Relaxed point defects in ScHf5N4 (C2/m)

Each is one defect in a periodic cell, named by the atoms that it adds and removes. Nearby atoms may have rearranged, and its site needn't be the most stable one. Unless it was free, the lattice is the bulk crystal's, which may come from another functional.

Ni in place of one Sc atom (Hf30N24NiSc5), relaxed in PBEsol:
60
Lattice="5.2046 -4.8113 6.2546 5.2046 4.8113 6.2546 -13.5914 0 -0.0312" pbc="T T T"
N -11.434 -0.027 0.544
Hf -9.234 -0.014 0.977
N -7.117 -0.021 1.552
Hf -4.963 -0.011 1.982
Hf -7.523 -1.602 3.103
Hf -0.836 -0.025 3.09
Hf -7.516 1.569 3.09
Hf 3.461 -3.237 4.249
Hf -3.409 -1.619 4.249
Hf 3.439 0.001 4.232
Hf 3.494 3.221 4.246
Hf -3.407 1.596 4.252
N -8.003 -3.162 4.55
N -8.018 -0.004 4.641
N -7.998 3.101 4.567
N -1.259 -1.614 4.661
N -1.255 1.587 4.657
Hf -5.943 -3.229 5.3
Hf 0.868 -1.613 5.255
Hf -5.919 -0.002 5.286
Hf 0.874 1.604 5.253
Hf -5.967 3.223 5.299
N -3.751 -3.222 5.742
N 3.074 -1.607 5.696
N -3.731 -0.007 5.743
N 3.083 1.607 5.7
N -3.748 3.197 5.736
Sc -1.587 -3.218 6.24
Sc -8.383 -1.56 6.225
Sc -1.587 -0.01 6.24
Sc -8.383 1.634 6.225
Sc -1.587 3.19 6.24
Ni 5.206 -4.093 6.256
N 0.577 -3.221 6.738
N 0.558 -0.007 6.738
N 0.575 3.197 6.745
N -6.248 -1.607 6.785
N -6.257 1.606 6.781
Hf 2.769 -3.229 7.182
Hf -4.042 -1.613 7.225
Hf 2.745 -0.001 7.195
Hf -4.048 1.604 7.228
Hf 2.793 3.223 7.182
N -1.915 -1.614 7.82
N 4.844 -0.004 7.84
N -1.919 1.587 7.824
N 4.829 -3.162 7.931
N 4.824 3.101 7.914
Hf -6.636 -3.238 8.232
Hf 0.235 -1.619 8.232
Hf -6.613 0 8.249
Hf 0.234 1.596 8.229
Hf -6.667 3.221 8.235
Hf 4.349 -1.602 9.378
Hf -2.337 -0.025 9.391
Hf 4.342 1.569 9.391
Hf 1.789 -0.011 10.498
N 3.943 -0.021 10.929
Hf 6.061 -0.014 11.504
N 8.261 -0.026 11.937

Ni in place of one Hf atom (Hf29N24NiSc6), relaxed in PBEsol:
60
Lattice="5.2046 -4.8113 6.2546 5.2046 4.8113 6.2546 -13.5914 0 -0.0312" pbc="T T T"
Sc -0.004 0.002 0.021
N -11.455 0.011 0.597
Hf -9.257 0.013 1.045
N -7.118 0.004 1.599
Hf -4.956 -0.012 1.973
Hf 1.73 -1.579 2.083
Hf -11.855 1.596 2.051
Hf -7.551 -1.572 3.145
Hf -0.903 -0.011 3.111
Hf -7.528 1.612 3.135
Ni -9.875 0.381 4.001
Hf 3.463 -3.192 4.244
Hf 3.496 3.197 4.203
Hf -3.421 -1.609 4.262
Hf -3.417 1.605 4.265
N -7.969 -0.008 4.621
N -8.012 -3.192 4.657
N -1.278 -1.614 4.659
N -1.271 1.595 4.662
N -7.991 3.212 4.66
Hf 0.883 -1.613 5.208
Hf 0.903 1.574 5.184
Hf -5.92 -3.199 5.344
Hf -5.914 0.005 5.33
Hf -5.914 3.215 5.351
N 3.07 1.599 5.639
N 3.031 -1.688 5.7
N -3.742 -3.217 5.773
N -3.735 0.002 5.764
N -3.737 3.222 5.779
Sc -1.591 -3.21 6.245
Sc 5.184 -1.603 6.243
Sc -1.582 -0.003 6.239
Sc -8.392 1.591 6.206
Sc -1.587 3.199 6.243
N 0.553 -3.217 6.713
N 0.588 -0.012 6.694
N 0.562 3.188 6.707
N -6.272 -1.604 6.805
N -6.265 1.615 6.815
Hf 2.763 -0.022 7.062
Hf 2.72 -3.262 7.204
Hf 2.737 3.208 7.16
Hf -4.041 -1.594 7.269
Hf -4.043 1.609 7.272
N 4.812 -3.205 7.833
N -1.897 -1.603 7.836
N 4.815 -0.005 7.798
N -1.9 1.611 7.846
N 4.819 3.19 7.826
Hf 0.256 -1.61 8.22
Hf 0.261 1.593 8.21
Hf -6.655 0 8.269
Hf 4.303 -1.614 9.342
Hf 4.301 1.592 9.339
Hf -2.279 0.008 9.392
Hf 1.776 -0.002 10.526
N 3.928 -0.008 10.899
Hf 6.06 -0.017 11.473
N 8.279 -0.009 11.927

Ni in place of one N atom (Hf30N23NiSc6), relaxed in PBEsol:
60
Lattice="5.2046 -4.8113 6.2546 5.2046 4.8113 6.2546 -13.5914 0 -0.0312" pbc="T T T"
N -11.454 0.002 0.484
Hf -9.249 0.002 0.983
N -7.124 0.002 1.532
Hf -5 0.002 2.009
Hf -7.534 -1.704 3.015
Hf -7.534 1.709 3.015
Hf -0.782 0.002 3.128
Hf -3.353 -1.602 4.233
Hf 3.175 0.002 4.183
Hf -3.353 1.607 4.233
Hf 3.43 -3.184 4.251
Hf 3.43 3.189 4.251
Ni -8.114 0.003 4.529
N -8.025 -3.231 4.635
N -8.025 3.236 4.635
N -1.231 -1.602 4.667
N -1.231 1.606 4.667
Hf -5.914 -3.201 5.278
Hf 0.861 -1.613 5.285
Hf -5.821 0.002 5.289
Hf 0.861 1.618 5.285
Hf -5.914 3.206 5.278
N -3.725 -3.211 5.72
N 3.037 -1.617 5.732
N -3.676 0.002 5.736
N 3.038 1.622 5.732
N -3.725 3.216 5.72
Sc -1.579 -3.21 6.235
Sc -1.57 0.002 6.239
Sc -1.579 3.214 6.235
Sc 5.189 -1.676 6.345
Sc 5.189 1.68 6.345
N 0.553 -3.212 6.766
N -6.226 -1.606 6.764
N 0.563 0.002 6.77
N -6.226 1.611 6.764
N 0.553 3.217 6.766
Hf 2.732 -3.219 7.232
Hf -4.047 -1.604 7.202
Hf 2.758 0.002 7.203
Hf -4.047 1.609 7.202
Hf 2.732 3.223 7.232
N 4.836 -3.216 7.849
N -1.908 -1.564 7.791
N -1.908 1.569 7.791
N 4.836 3.221 7.849
N 4.839 0.002 7.875
Hf -6.622 -3.216 8.234
Hf -6.605 0.002 8.233
Hf -6.622 3.22 8.234
Hf 0.241 -1.6 8.261
Hf 0.241 1.605 8.261
Hf 4.402 -1.592 9.383
Hf -2.362 0.002 9.367
Hf 4.402 1.597 9.383
Hf 1.828 0.002 10.501
N 3.97 0.002 10.916
Hf 6.079 0.002 11.533
N 8.268 0.002 11.969
Sc -3.177 0.002 12.462
